Relaxed point defects in Th3Si5Mn (P-62m)

Each is one defect in a periodic cell, named by the atoms that it adds and removes. Nearby atoms may have rearranged, and its site needn't be the most stable one. Unless it was free, the lattice is the bulk crystal's, which may come from another functional.

One Mn vacancy (Mn7Si40Th24, net moment 3.9 μB), relaxed in r2SCAN:
71
Lattice="-3.5847 6.2089 -4.1729 -7.1694 12.4178 0 14.3388 24.8355 0" pbc="T T T"
Th -5.995 10.389 -4.165
Th 1.174 18.61 -4.169
Th -2.394 20.697 -4.171
Th -5.998 22.716 -4.172
Th 4.79 24.822 -4.172
Th -2.362 28.93 -4.171
Th 4.836 28.951 -4.169
Th 8.356 31.098 -4.171
Th -2.359 33.116 -4.169
Th 1.24 39.359 -4.172
Si -1.441 6.245 -2.086
Si -0.047 8.236 -2.086
Si -3.613 10.376 -2.086
Si -1.2 10.366 -2.086
Mn -0.004 12.393 -2.086
Si 2.346 12.394 -2.086
Si -4.867 12.451 -2.086
Si -1.183 14.43 -2.086
Si -8.376 14.509 -2.086
Si -3.593 14.471 -2.086
Si 3.595 14.466 -2.086
Si -4.814 16.547 -2.086
Si -0.014 16.541 -2.086
Si -7.251 16.639 -2.086
Si 2.412 16.561 -2.086
Mn -3.625 18.596 -2.086
Si -1.268 18.601 -2.086
Mn 3.589 18.599 -2.086
Si 5.948 18.605 -2.086
Si 2.423 20.649 -2.086
Si -4.784 20.654 -2.086
Si 0 20.66 -2.086
Si 7.193 20.68 -2.086
Si -3.591 22.744 -2.086
Si 3.627 22.748 -2.086
Si -1.169 22.769 -2.086
Si 6.047 22.81 -2.086
Mn 0.009 24.802 -2.086
Si 2.363 24.808 -2.086
Mn 7.239 24.845 -2.086
Si 9.603 24.849 -2.086
Si -1.155 26.847 -2.086
Si 3.613 26.88 -2.086
Si 6.023 26.867 -2.086
Si 10.726 27.018 -2.086
Si 0.028 28.957 -2.086
Si 2.445 28.996 -2.086
Si 7.233 28.979 -2.086
Si 9.649 29.204 -2.086
Mn 3.631 31.028 -2.086
Si 5.979 31.044 -2.086
Si 2.438 33.054 -2.086
Si 7.163 33.148 -2.086
Si 9.575 33.081 -2.086
Si 3.603 35.165 -2.086
Si 5.991 35.267 -2.086
Mn 7.129 37.312 -2.086
Th 1.153 2.107 0
Th 1.137 6.197 0
Th -2.432 8.315 0
Th 4.776 8.28 -0.002
Th 1.172 10.299 -0.001
Th -5.995 10.389 -0.008
Th -2.448 12.406 0
Th 4.808 16.513 -0.002
Th 1.174 18.61 -0.004
Th 4.811 20.698 -0.004
Th 4.79 24.822 -0.001
Th 8.409 26.942 -0.001
Th 4.836 28.951 -0.004
Th 8.356 31.098 -0.002
